Relaxed surfaces of BCuS2 (I-42d)

Miller indices refer to the conventional cell with roughly a = 5.0 Å, c = 8.8 Å. A slab's termination, or an adsorbate's site, needn't be the most stable one. Unless it was free, the lattice is the bulk crystal's, which may come from another functional.

A (110) slab (6 B, 6 Cu and 12 S atoms), relaxed in r2SCAN+rVV10:
24
Lattice="5.7179 0 0 -1.3925 5.5458 0 0 0 23.3003" pbc="T T F"
S 0.448 2.125 6.746
S 2.111 4.697 7.422
Cu 5.531 0.17 7.566
B 1.766 2.83 7.729
Cu -0.448 2.711 8.743
S 3.036 1.961 8.808
B 2.89 0.027 9.021
S -0.341 4.961 9.251
S 2.505 4.988 10.601
Cu 2.203 2.765 10.766
B -1.355 5.519 10.81
S 0.109 1.917 10.9
S -0.588 4.69 12.4
B -0.659 2.746 12.49
Cu 1.507 5.538 12.534
S 3.201 2.215 12.699
S 0.355 2.188 14.05
B 2.193 2.8 14.279
S 2.34 4.734 14.492
Cu -1.144 5.484 14.558
B 2.462 0.057 15.572
Cu 4.835 2.943 15.734
S 2.807 1.924 15.878
S -0.248 4.898 16.554

A (102) slab (14 B, 14 Cu and 28 S atoms), relaxed in r2SCAN+rVV10:
56
Lattice="4.9732 0 0 0 13.4255 0 0 0 24.5113" pbc="T T F"
S 1.379 3.842 6.816
S 0.874 0.103 7.142
S 1.589 6.869 7.091
Cu 2.126 1.896 7.537
S 1.228 9.884 7.456
Cu 2.239 11.864 7.612
B 2.163 5.19 7.666
B 2.247 8.407 7.903
Cu 0.163 3.32 8.731
Cu 0.126 6.617 8.844
S 3.837 8.483 8.778
B 0.098 13.422 8.831
B 0.001 10.105 8.941
S 4.014 11.728 8.873
S 3.775 1.485 9.036
S 3.506 5.009 8.954
S 1.272 0.042 10.416
Cu 2.497 8.209 10.533
Cu 2.515 11.599 10.54
B 2.549 1.505 10.558
S 1.542 3.183 10.566
B 2.559 4.821 10.643
S 1.006 9.912 10.598
S 1.286 6.317 10.768
S 3.774 4.87 12.13
Cu 0.059 3.001 12.246
S 3.51 1.35 12.256
B 0.018 6.367 12.254
S 3.996 8.063 12.256
B 0.018 9.759 12.257
Cu 0.059 13.125 12.266
S 3.774 11.256 12.381
S 1.286 9.809 13.743
S 1.006 6.214 13.914
B 2.559 11.305 13.868
S 1.542 12.942 13.946
B 2.549 1.195 13.953
Cu 2.515 4.527 13.971
Cu 2.497 7.917 13.979
S 1.272 2.658 14.096
S 3.775 1.215 15.476
S 4.014 4.398 15.638
B 0.001 6.021 15.571
S 3.506 11.116 15.558
B 0.098 2.704 15.68
S 3.837 7.642 15.734
Cu 0.126 9.509 15.668
Cu 0.163 12.806 15.78
B 2.247 7.719 16.609
B 2.163 10.936 16.845
Cu 2.239 4.262 16.899
Cu 2.126 0.804 16.974
S 1.228 6.242 17.056
S 0.874 2.598 17.369
S 1.589 9.257 17.42
S 1.379 12.284 17.695
